Relaxed structures from a DFT study of these cases:
- a regular C-C bond near the interface of SiO2 on the polar faces of 4H-SiC (model 4)
- a regular C-C bond with added H near the interface of SiO2 on the polar faces of 4H-SiC (model 4)

They can include metastable forms and reference structures, such as a clean host or a free molecule. Learned potentials proposed many of the starting structures, and made any amorphous part.

A periodic cell (C92H9O62Si118, charge -1), relaxed in HSE06:
281
Lattice="11.0972 0 0 -0.4268 11.089 0 -0.2095 -0.4619 25.8273" pbc="T T T"
C 10.216 9.212 0.56
C 1.646 0.393 0.726
C 9.738 1.123 0.728
C 6.708 1.917 0.693
C 0.761 3.33 0.722
C 8.883 4.124 0.653
C 7.176 9.958 0.68
C 3.769 2.574 0.842
C 5.922 4.713 0.814
C 2.946 5.534 0.79
C -0.04 6.282 0.773
C 8.047 7.03 0.801
C 5.071 7.736 0.84
C 2.187 8.563 0.772
C 4.181 10.664 0.758
Si 6.318 0.149 1.267
Si 8.449 2.373 1.306
Si 1.683 6.791 1.322
Si 9.771 7.521 1.323
Si 0.806 9.745 1.324
Si 8.919 10.457 1.265
Si 3.35 0.841 1.393
Si 0.35 1.608 1.358
Si 2.479 3.817 1.371
Si 10.593 4.571 1.353
Si 7.626 5.304 1.387
Si 4.646 6.004 1.377
Si 6.772 8.238 1.397
Si 5.446 3.056 1.53
Si 3.843 8.97 1.533
C 6.354 0.128 3.2
C 0.366 1.599 3.241
C 8.472 2.35 3.215
C 10.604 4.559 3.241
C 1.665 6.792 3.229
C 9.767 7.526 3.224
C 0.797 9.726 3.221
C 8.914 10.46 3.184
C 3.358 0.846 3.275
C 2.492 3.813 3.263
C 7.626 5.294 3.27
C 4.659 6.016 3.272
C 6.779 8.257 3.274
C 5.48 3.059 3.359
C 3.813 8.987 3.361
Si 9.751 1.103 3.847
Si 1.644 0.363 3.876
Si 6.783 1.832 3.896
Si 3.762 2.574 3.922
Si 0.784 3.325 3.879
Si 8.905 4.062 3.881
Si 5.927 4.798 3.923
Si 2.935 5.542 3.875
Si -0.051 6.293 3.855
Si 8.064 7.025 3.883
Si 5.089 7.742 3.925
Si 2.078 8.501 3.894
Si 10.186 9.241 3.858
Si 7.206 9.986 3.857
Si 4.234 10.728 3.906
C 9.754 1.102 5.739
C -0.057 6.286 5.74
C 10.186 9.245 5.744
C 7.205 9.985 5.748
C 1.649 0.368 5.757
C 6.783 1.836 5.778
C 3.778 2.578 5.787
C 0.787 3.321 5.755
C 8.905 4.056 5.76
C 5.927 4.798 5.789
C 2.933 5.544 5.754
C 8.058 7.019 5.764
C 5.08 7.754 5.789
C 2.074 8.506 5.766
C 4.229 10.726 5.78
Si 8.059 0.609 6.41
Si 5.072 1.354 6.427
Si 2.07 2.097 6.405
Si 10.18 2.824 6.397
Si 7.207 3.562 6.418
Si 4.211 4.307 6.402
Si 1.22 5.049 6.378
Si 9.336 5.782 6.389
Si 6.351 6.521 6.418
Si 3.36 7.269 6.394
Si 0.366 8.01 6.39
Si 8.481 8.749 6.389
Si 5.505 9.487 6.412
Si 2.512 10.233 6.398
Si 10.612 10.97 6.389
C -0.05 -0.112 8.277
C 8.059 0.607 8.3
C 5.073 1.352 8.315
C 2.075 2.109 8.281
C 10.176 2.821 8.286
C 7.207 3.561 8.306
C 4.214 4.303 8.274
C 1.22 5.049 8.251
C 9.33 5.779 8.272
C 6.338 6.517 8.294
C 3.36 7.272 8.268
C 0.367 8.011 8.274
C 8.48 8.746 8.276
C 5.506 9.486 8.302
C 2.517 10.237 8.279
Si 1.667 0.39 8.905
Si 9.759 1.098 8.941
Si 3.783 2.589 8.931
Si 0.782 3.335 8.91
Si 8.915 4.059 8.937
Si 5.912 4.784 8.923
Si 2.932 5.537 8.878
Si -0.056 6.271 8.887
Si 8.045 7.012 8.893
Si 5.062 7.76 8.92
Si 2.085 8.509 8.892
Si 10.188 9.256 8.897
Si 7.215 9.976 8.937
Si 4.222 10.712 8.945
Si 6.782 1.839 8.95
C 2.932 5.536 10.719
C 1.683 0.406 10.771
C 9.759 1.091 10.838
C 6.789 1.834 10.838
C 3.777 2.596 10.804
C 0.764 3.342 10.773
C 8.915 4.068 10.831
C 5.903 4.769 10.802
C -0.055 6.275 10.75
C 8.037 7.008 10.755
C 5.06 7.756 10.804
C 2.083 8.513 10.756
C 10.197 9.264 10.767
C 7.223 9.971 10.83
C 4.228 10.701 10.84
Si 1.662 6.769 11.344
Si 9.762 7.52 11.321
Si 0.383 1.625 11.408
Si 2.462 3.839 11.448
Si 7.599 5.281 11.418
Si 4.61 6.013 11.39
Si 6.777 8.244 11.422
Si 0.823 9.776 11.365
Si 6.371 0.106 11.479
Si 3.397 0.889 11.462
Si 8.5 2.345 11.484
Si 5.468 3.037 11.475
Si 10.621 4.591 11.503
Si 3.765 8.966 11.472
Si 8.926 10.448 11.511
C 9.732 7.546 13.131
C 2.276 3.998 13.2
C 1.654 6.828 13.169
C 0.855 9.871 13.205
C 0.385 1.651 13.26
C 7.523 5.273 13.295
C 4.572 5.998 13.253
C 6.778 8.229 13.309
C 6.395 0.085 13.379
C 3.52 0.907 13.374
C 8.535 2.353 13.399
C 5.457 2.918 13.391
C 3.75 8.917 13.429
C 10.543 4.668 13.494
C 8.94 10.42 13.526
Si 2.836 5.545 13.824
Si 8.094 7.006 13.803
Si 1.729 0.485 13.869
Si 0.779 3.389 13.926
Si 5.776 4.731 13.893
Si -0.018 6.523 13.909
Si 5.087 7.663 13.902
Si 1.885 8.486 13.92
Si 10.359 9.136 13.917
Si 9.835 1.109 13.978
Si 6.852 1.818 13.993
Si 8.826 4.135 14.01
Si 7.171 9.911 14.05
Si 4.243 10.639 13.951
C 4.227 2.156 14.072
H 3.454 2.897 14.246
H 4.554 1.826 15.063
C 0.368 8.056 15.14
O 8.437 6.969 15.416
O 1.566 0.552 15.517
O 5.617 4.88 15.524
O 2.786 5.541 15.476
O 5.368 7.491 15.525
O 10.089 1.177 15.615
O 7.026 1.865 15.632
O 0.8 3.1 15.586
O 8.57 4.343 15.645
O 4.284 10.53 15.597
O 6.819 9.82 15.688
Si 0.48 1.602 16.142
H 0.34 8.117 16.221
Si 8.438 5.742 16.472
Si 5.588 6.196 16.484
Si 5.491 10.138 16.598
Si 2.892 5.5 17.07
Si 6.759 1.792 17.212
O 7.025 6.023 17.273
O 9.759 5.745 17.4
O 6.259 0.308 17.544
O 5.557 2.811 17.547
O 1.438 6.066 17.55
O 4.291 6.271 17.462
O 0.561 1.502 17.741
O 3.231 4.091 17.811
O 4.916 9.151 17.78
O 8.024 1.967 18.225
Si -0.037 6.206 18.214
Si 4.491 3.417 18.585
O -0.346 7.768 18.551
O 10.517 10.393 19.103
Si 0.252 0.889 19.19
Si 4.588 9.613 19.307
O 3.941 -0.269 19.44
O 3.763 2.291 19.446
O 5.413 4.299 19.618
O 0.02 5.264 19.555
Si -0.018 8.96 19.587
O 1.581 9.006 19.748
O 10.126 1.762 19.816
Si 8.508 1.95 19.779
O 5.941 10.013 20.04
O 1.602 0.947 20.087
Si 3.22 0.979 20.158
O 2.243 6.47 20.243
O 4.022 8.37 20.191
O 7.927 3.365 20.366
Si 2.523 8.024 20.616
O 7.964 0.76 20.755
Si 6.447 3.896 20.809
Si 1.061 5.471 20.752
O 8.239 9.274 20.948
O 10.565 8.508 21.058
Si 7.06 10.349 21.105
O 1.769 4.165 21.404
O 5.805 2.628 21.574
O 3.66 1.104 21.728
O 8.587 6.758 21.733
O 6.559 5.155 21.819
Si 9.16 8.269 21.794
O 0.376 6.197 22.027
O 2.139 8.215 22.196
Si 4.574 2.188 22.494
O 6.553 10.071 22.624
Si 7.487 6.105 22.73
O 3.776 3.532 22.916
Si 2.424 4.375 22.889
Si 1.379 7.032 23.017
O 2.59 5.952 23.294
O 6.631 7.374 23.363
O 9.207 8.575 23.398
Si 6.244 8.937 23.743
O 5.2 1.582 23.871
O 8.215 5.167 23.878
O 4.639 9.031 23.971
O 0.982 1.429 24.13
O 7.654 2.549 24.067
O 10.12 3.267 24.108
O 1.48 3.912 24.087
O -0.012 10.064 24.091
O 2.972 -0.343 24.165
O 0.339 7.475 24.175
Si 10.382 8.684 24.52
Si 8.647 3.736 24.587
Si 1.475 0.007 24.702
Si 0.469 2.848 24.705
Si 6.265 2.287 24.869
Si 3.466 9.625 24.899
O 7.036 9.432 25.068
O 5.744 3.842 25.24
O 2.453 8.335 25.229
H 9.538 0.674 25.457
H 2.768 5.08 25.528
H -0.25 5.809 25.507
H 7.797 6.563 25.538
H 3.628 2.121 25.577
H 4.802 7.284 25.576

A periodic cell (C92H9O62Si118, charge -1), relaxed in r2SCAN:
281
Lattice="11.0972 0 0 -0.4268 11.089 0 -0.2095 -0.4619 25.8273" pbc="T T T"
C 8.885 4.121 0.637
C 10.215 9.213 0.55
C 1.648 0.39 0.704
C 9.739 1.121 0.712
C 6.712 1.916 0.683
C 0.764 3.328 0.702
C 7.176 9.961 0.678
C 4.18 10.662 0.735
C 3.767 2.574 0.824
C 5.92 4.716 0.802
C 2.948 5.531 0.779
C -0.041 6.279 0.755
C 8.046 7.034 0.783
C 5.073 7.734 0.827
C 2.184 8.556 0.764
Si 6.316 0.147 1.255
Si 0.354 1.608 1.342
Si 8.452 2.37 1.3
Si 10.597 4.569 1.339
Si 1.681 6.784 1.31
Si 9.77 7.517 1.31
Si 0.807 9.745 1.312
Si 8.919 10.457 1.256
Si 3.351 0.841 1.377
Si 2.478 3.815 1.363
Si 7.625 5.306 1.368
Si 4.646 6.004 1.371
Si 6.772 8.239 1.389
Si 5.443 3.06 1.514
Si 3.843 8.968 1.517
C 6.35 0.123 3.183
C 0.372 1.599 3.221
C 8.473 2.349 3.207
C 10.609 4.558 3.223
C 7.621 5.299 3.249
C 1.665 6.789 3.221
C 9.767 7.521 3.215
C 0.798 9.724 3.213
C 8.914 10.454 3.17
C 3.359 0.845 3.263
C 5.472 3.065 3.338
C 2.486 3.811 3.258
C 4.659 6.015 3.269
C 6.778 8.26 3.268
C 3.812 8.984 3.348
Si 9.761 1.095 3.829
Si -0.05 6.287 3.85
Si 1.645 0.363 3.868
Si 6.769 1.83 3.875
Si 3.759 2.575 3.915
Si 0.776 3.321 3.888
Si 8.907 4.074 3.862
Si 5.932 4.793 3.929
Si 2.935 5.538 3.873
Si 8.061 7.025 3.877
Si 5.09 7.74 3.922
Si 2.079 8.496 3.886
Si 10.184 9.237 3.851
Si 7.207 9.993 3.864
Si 4.234 10.725 3.897
C 9.794 1.061 5.691
C 6.725 1.82 5.728
C 8.918 4.114 5.714
C -0.048 6.285 5.743
C 10.19 9.232 5.744
C 1.656 0.36 5.756
C 3.763 2.577 5.786
C 0.754 3.31 5.767
C 5.948 4.78 5.798
C 2.931 5.537 5.758
C 8.056 7.034 5.764
C 5.081 7.753 5.792
C 2.076 8.499 5.767
C 7.211 10.016 5.758
C 4.222 10.715 5.777
Si 8.083 0.716 6.427
Si 5.061 1.349 6.4
Si 2.047 2.103 6.392
Si 10.07 2.791 6.423
Si 7.285 3.489 6.432
Si 4.228 4.304 6.389
Si 1.212 5.028 6.374
Si 9.337 5.795 6.372
Si 6.354 6.507 6.407
Si 3.363 7.262 6.391
Si 0.368 8.003 6.384
Si 8.47 8.768 6.38
Si 5.52 9.496 6.403
Si 2.514 10.225 6.391
Si 10.615 10.959 6.368
H 8.492 2.33 7.001
C -0.057 -0.118 8.275
C 8.052 0.594 8.334
C 5.074 1.347 8.306
C 2.075 2.103 8.286
C 10.204 2.827 8.336
C 7.197 3.576 8.338
C 4.215 4.303 8.276
C 1.224 5.046 8.267
C 9.331 5.782 8.277
C 6.338 6.525 8.299
C 3.36 7.264 8.283
C 0.366 8.008 8.283
C 8.476 8.747 8.284
C 5.5 9.487 8.311
C 2.512 10.229 8.287
Si 1.655 0.382 8.891
Si 9.755 1.097 8.947
Si 6.782 1.843 8.949
Si 3.789 2.581 8.895
Si 0.799 3.335 8.925
Si 8.918 4.059 8.943
Si 5.913 4.796 8.918
Si 2.934 5.527 8.88
Si -0.058 6.269 8.884
Si 8.045 7.015 8.891
Si 5.063 7.764 8.918
Si 2.083 8.5 8.894
Si 10.18 9.253 8.893
Si 7.209 9.974 8.944
Si 4.217 10.713 8.935
C 1.662 0.393 10.77
C 3.793 2.577 10.775
C 0.799 3.343 10.831
C 5.906 4.79 10.81
C 2.939 5.516 10.755
C -0.052 6.271 10.766
C 8.037 7.013 10.769
C 5.057 7.765 10.822
C 2.082 8.497 10.778
C 10.186 9.257 10.781
C 9.751 1.09 10.863
C 6.778 1.843 10.855
C 8.923 4.068 10.857
C 7.209 9.976 10.857
C 4.214 10.706 10.852
Si 9.761 7.513 11.335
Si 3.368 0.882 11.436
Si 0.37 1.609 11.422
Si 2.527 3.789 11.422
Si 7.611 5.289 11.424
Si 4.624 6.029 11.403
Si 1.667 6.75 11.357
Si 6.776 8.25 11.439
Si 0.811 9.757 11.364
Si 6.353 0.119 11.488
Si 8.486 2.345 11.497
Si 5.47 3.061 11.45
Si 10.629 4.584 11.5
Si 3.762 8.977 11.483
Si 8.915 10.446 11.522
C 1.701 6.698 13.204
C 9.755 7.511 13.158
C 0.851 9.803 13.212
C 0.355 1.613 13.285
C 2.639 3.671 13.328
C 7.573 5.276 13.313
C 4.604 6.032 13.279
C 6.781 8.243 13.337
C 6.35 0.121 13.393
C 3.404 1.031 13.361
C 8.467 2.358 13.427
C 5.316 3.014 13.374
C 10.655 4.609 13.517
C 3.74 8.978 13.468
C 8.923 10.415 13.563
C 3.781 2.578 13.796
Si 8.103 7.016 13.832
Si 1.672 0.421 13.878
Si 5.817 4.776 13.904
Si 2.936 5.465 13.88
Si 0.007 6.479 13.946
Si 5.09 7.709 13.941
Si 1.907 8.428 13.938
Si 9.783 1.11 14.014
Si 6.733 1.861 14.014
Si 0.867 3.288 13.973
Si 8.867 4.112 14.031
Si 10.353 9.106 13.951
Si 4.189 10.758 13.979
Si 7.138 9.938 14.074
H 3.763 2.59 14.89
C 0.387 8.015 15.165
O 8.429 6.979 15.45
O 1.501 0.447 15.531
O 5.646 4.893 15.538
O 2.811 5.44 15.516
O 6.917 1.916 15.649
O 0.894 3.026 15.623
O 5.359 7.5 15.562
O 4.239 10.681 15.627
O 10.057 1.218 15.652
O 8.601 4.344 15.662
O 6.755 9.86 15.706
Si 0.475 1.544 16.183
H 0.39 8.073 16.246
Si 8.445 5.741 16.5
Si 5.598 6.201 16.516
Si 5.437 10.21 16.621
Si 2.884 5.497 17.122
Si 6.708 1.845 17.242
O 7.032 6.015 17.309
O 9.767 5.738 17.42
O 1.431 6.103 17.538
O 4.294 6.26 17.488
O 6.238 0.352 17.592
O 5.502 2.857 17.585
O 0.576 1.465 17.774
O 4.848 9.189 17.76
O 3.172 4.107 17.905
O 8.003 2.031 18.215
Si -0.036 6.211 18.241
O -0.365 7.767 18.579
Si 4.449 3.433 18.658
O 10.486 10.388 19.14
Si 0.233 0.879 19.233
Si 4.572 9.617 19.313
O 3.931 -0.263 19.469
O 3.733 2.287 19.497
O 0.041 5.243 19.559
Si -0.026 8.958 19.619
O 5.376 4.318 19.677
O 1.577 9.013 19.747
O 10.107 1.782 19.814
Si 8.486 1.973 19.777
O 5.959 9.982 20
O 1.576 0.932 20.138
Si 3.196 0.968 20.205
O 2.245 6.474 20.224
O 4.021 8.365 20.189
O 7.908 3.379 20.386
Si 2.519 8.027 20.62
O 7.94 0.76 20.721
Si 1.084 5.459 20.759
Si 6.426 3.891 20.853
O 8.259 9.28 20.934
O 10.579 8.496 21.092
Si 7.061 10.34 21.082
O 1.817 4.16 21.397
O 5.789 2.599 21.581
O 8.576 6.753 21.719
O 3.641 1.079 21.769
Si 9.155 8.263 21.802
O 6.539 5.144 21.865
O 0.397 6.182 22.034
O 2.138 8.22 22.197
Si 4.568 2.161 22.526
O 6.546 10.069 22.597
Si 7.491 6.104 22.745
Si 2.443 4.378 22.901
O 3.781 3.511 22.955
Si 1.391 7.032 23.032
O 2.619 5.96 23.29
O 6.633 7.376 23.361
O 9.186 8.567 23.404
Si 6.242 8.942 23.733
O 5.208 1.539 23.882
O 8.243 5.17 23.875
O 4.634 9.028 23.939
O 7.649 2.551 24.037
O 2.968 -0.354 24.134
O 1.018 1.441 24.101
O 10.118 3.237 24.084
O 1.453 3.946 24.072
O -0.026 10.072 24.069
O 0.328 7.478 24.167
Si 10.373 8.69 24.52
Si 8.654 3.726 24.578
Si 1.476 0.007 24.681
Si 0.474 2.847 24.691
Si 6.273 2.277 24.864
Si 3.465 9.621 24.878
O 7.037 9.455 25.047
O 5.74 3.839 25.207
O 2.453 8.323 25.197
H 9.535 0.67 25.439
H 2.778 5.078 25.517
H -0.252 5.803 25.488
H 7.798 6.581 25.52
H 3.616 2.125 25.558
H 4.805 7.275 25.562

A periodic cell (C92H9O62Si118, charge -1), relaxed in r2SCAN:
281
Lattice="11.0972 0 0 -0.4268 11.089 0 -0.2095 -0.4619 25.8273" pbc="T T T"
C 8.886 4.12 0.638
C 10.214 9.213 0.551
C 1.647 0.392 0.706
C 9.739 1.121 0.713
C 6.715 1.915 0.682
C 0.763 3.328 0.706
C 7.177 9.962 0.681
C 4.181 10.664 0.736
C 3.771 2.573 0.822
C 5.922 4.715 0.804
C 2.947 5.534 0.77
C -0.042 6.279 0.756
C 8.048 7.031 0.783
C 5.072 7.736 0.818
C 2.184 8.559 0.762
Si 6.317 0.15 1.257
Si 0.352 1.607 1.344
Si 8.453 2.37 1.298
Si 10.595 4.569 1.34
Si 1.681 6.786 1.306
Si 9.771 7.519 1.31
Si 0.806 9.746 1.312
Si 8.921 10.458 1.259
Si 3.35 0.841 1.377
Si 2.483 3.817 1.352
Si 7.629 5.304 1.37
Si 4.645 6.007 1.358
Si 6.772 8.235 1.379
Si 5.447 3.056 1.513
Si 3.843 8.97 1.514
C 6.352 0.127 3.19
C 0.368 1.599 3.228
C 8.474 2.349 3.205
C 2.497 3.814 3.246
C 10.606 4.558 3.229
C 1.664 6.791 3.217
C 9.767 7.524 3.215
C 0.798 9.726 3.212
C 8.915 10.46 3.177
C 3.357 0.846 3.263
C 5.481 3.06 3.342
C 7.628 5.294 3.255
C 4.657 6.019 3.254
C 6.778 8.253 3.258
C 3.812 8.987 3.344
Si 9.754 1.104 3.843
Si 7.205 9.981 3.845
Si 1.644 0.363 3.871
Si 6.784 1.833 3.886
Si 3.765 2.574 3.913
Si 0.791 3.326 3.865
Si 8.907 4.061 3.874
Si 5.926 4.801 3.905
Si 2.935 5.543 3.864
Si -0.052 6.291 3.852
Si 8.065 7.022 3.876
Si 5.088 7.742 3.914
Si 2.078 8.499 3.886
Si 10.186 9.24 3.854
Si 4.232 10.728 3.899
C 9.756 1.103 5.734
C 0.798 3.323 5.739
C 2.933 5.545 5.747
C -0.057 6.283 5.741
C 10.185 9.244 5.743
C 7.203 9.978 5.733
C 1.648 0.366 5.755
C 6.785 1.837 5.766
C 3.782 2.578 5.781
C 8.909 4.055 5.753
C 5.924 4.804 5.769
C 8.059 7.017 5.76
C 5.077 7.755 5.783
C 2.074 8.503 5.764
C 4.227 10.726 5.776
Si 8.058 0.601 6.398
Si 5.081 1.354 6.428
Si 2.072 2.096 6.397
Si 10.195 2.826 6.39
Si 7.203 3.569 6.403
Si 4.214 4.309 6.391
Si 1.223 5.048 6.376
Si 9.335 5.776 6.401
Si 6.351 6.523 6.41
Si 3.36 7.267 6.394
Si 0.364 8.009 6.391
Si 8.479 8.747 6.387
Si 5.504 9.488 6.407
Si 2.511 10.232 6.398
Si 10.606 10.971 6.399
C 11.026 -0.102 8.287
C 8.047 0.569 8.268
C 5.097 1.354 8.315
C 2.084 2.104 8.281
C 10.23 2.833 8.263
C 7.18 3.593 8.272
C 4.213 4.307 8.27
C 1.227 5.051 8.261
C 9.326 5.759 8.286
C 6.336 6.529 8.293
C 3.359 7.267 8.279
C 0.363 8.009 8.282
C 8.476 8.739 8.28
C 5.498 9.485 8.306
C 2.513 10.234 8.286
Si 1.645 0.384 8.894
Si 3.803 2.577 8.898
Si 0.801 3.335 8.911
Si 5.915 4.796 8.906
Si 2.934 5.53 8.883
Si -0.067 6.264 8.887
Si 8.051 7.002 8.894
Si 5.061 7.766 8.921
Si 2.08 8.504 8.895
Si 10.179 9.264 8.897
Si 7.21 9.973 8.932
Si 4.223 10.724 8.938
Si 9.7 1.152 8.971
Si 6.856 1.864 8.973
Si 8.902 3.983 8.966
H 8.493 2.336 9.593
C 1.669 0.393 10.769
C 3.787 2.579 10.773
C 0.79 3.341 10.817
C 5.912 4.786 10.797
C 2.939 5.516 10.751
C -0.045 6.272 10.763
C 8.035 7.02 10.767
C 5.057 7.765 10.818
C 2.083 8.497 10.774
C 10.188 9.249 10.78
C 7.211 9.984 10.845
C 4.213 10.701 10.85
C 9.78 1.058 10.887
C 6.738 1.832 10.877
C 8.935 4.108 10.881
Si 9.763 7.51 11.333
Si 3.371 0.88 11.434
Si 0.374 1.602 11.426
Si 8.487 2.344 11.418
Si 2.52 3.787 11.415
Si 7.614 5.296 11.429
Si 4.628 6.026 11.397
Si 1.668 6.753 11.354
Si 6.778 8.257 11.433
Si 0.811 9.758 11.362
Si 6.347 0.119 11.492
Si 5.463 3.058 11.455
Si 10.63 4.591 11.505
Si 3.761 8.977 11.481
Si 8.923 10.44 11.527
C 1.702 6.7 13.2
C 9.755 7.508 13.156
C 0.85 9.804 13.209
C 0.361 1.618 13.288
C 2.637 3.673 13.323
C 7.567 5.279 13.316
C 4.605 6.032 13.273
C 6.782 8.245 13.331
C 6.352 0.117 13.396
C 3.406 1.031 13.359
C 8.469 2.359 13.409
C 5.314 3.018 13.375
C 10.66 4.61 13.52
C 3.74 8.979 13.464
C 8.924 10.412 13.565
C 3.78 2.58 13.794
Si 8.102 7.016 13.829
Si 1.673 0.423 13.877
Si 5.816 4.776 13.904
Si 2.936 5.466 13.873
Si 0.008 6.478 13.944
Si 5.091 7.71 13.934
Si 1.907 8.429 13.935
Si 10.352 9.106 13.949
Si 9.777 1.119 14.004
Si 6.744 1.864 14.002
Si 0.868 3.29 13.975
Si 8.864 4.103 14.021
Si 4.192 10.759 13.979
Si 7.141 9.938 14.075
H 3.757 2.592 14.887
C 0.389 8.015 15.162
O 8.428 6.984 15.448
O 1.505 0.446 15.531
O 5.64 4.894 15.539
O 2.81 5.442 15.511
O 10.058 1.219 15.646
O 6.915 1.915 15.644
O 0.899 3.027 15.626
O 5.357 7.502 15.557
O 4.239 10.675 15.628
O 8.601 4.346 15.655
O 6.758 9.856 15.709
Si 0.474 1.543 16.177
H 0.392 8.073 16.243
Si 8.444 5.741 16.492
Si 5.598 6.204 16.512
Si 5.439 10.209 16.619
Si 2.886 5.499 17.116
Si 6.709 1.843 17.235
O 7.032 6.017 17.305
O 9.766 5.74 17.417
O 1.433 6.106 17.539
O 4.293 6.264 17.486
O 6.239 0.352 17.592
O 5.504 2.856 17.586
O 0.575 1.463 17.77
O 4.852 9.189 17.765
O 3.174 4.11 17.904
O 8.002 2.032 18.214
Si -0.037 6.211 18.235
O -0.366 7.767 18.582
Si 4.45 3.436 18.654
O 10.486 10.389 19.144
Si 0.233 0.882 19.229
Si 4.57 9.621 19.312
O 3.926 -0.261 19.468
O 3.735 2.293 19.501
O 0.041 5.244 19.556
Si -0.027 8.959 19.618
O 5.377 4.32 19.677
O 10.108 1.786 19.813
Si 8.488 1.976 19.773
O 1.576 9.013 19.75
O 5.95 9.992 20.011
O 1.575 0.938 20.138
Si 3.195 0.972 20.202
O 2.248 6.473 20.232
O 4.02 8.37 20.194
O 7.911 3.383 20.386
Si 2.52 8.027 20.621
O 7.945 0.765 20.723
Si 6.428 3.894 20.849
Si 1.083 5.459 20.757
O 8.253 9.28 20.936
O 10.578 8.498 21.094
Si 7.061 10.347 21.083
O 1.812 4.159 21.4
O 5.796 2.6 21.582
O 8.575 6.754 21.721
O 3.64 1.083 21.768
Si 9.153 8.265 21.8
O 6.538 5.145 21.866
O 0.393 6.18 22.034
O 2.137 8.22 22.2
Si 4.571 2.165 22.52
O 6.553 10.078 22.604
Si 7.488 6.107 22.744
Si 2.445 4.377 22.899
O 3.789 3.517 22.951
Si 1.387 7.03 23.029
O 2.615 5.959 23.295
O 6.633 7.38 23.366
O 9.184 8.568 23.405
Si 6.246 8.949 23.733
O 5.208 1.543 23.881
O 8.238 5.173 23.879
O 4.638 9.035 23.942
O 7.655 2.549 24.04
O 2.969 -0.346 24.137
O 1.002 1.436 24.104
O 10.122 3.252 24.085
O 1.467 3.934 24.079
O -0.022 10.066 24.07
O 0.327 7.473 24.17
Si 10.372 8.687 24.518
Si 8.654 3.73 24.576
Si 1.474 0.007 24.681
Si 0.473 2.848 24.691
Si 6.275 2.276 24.86
Si 3.466 9.626 24.876
O 7.039 9.463 25.05
O 5.747 3.838 25.21
O 2.452 8.329 25.196
H 9.536 0.669 25.44
H 2.772 5.084 25.508
H -0.256 5.801 25.489
H 7.803 6.571 25.519
H 3.625 2.12 25.556
H 4.802 7.282 25.553
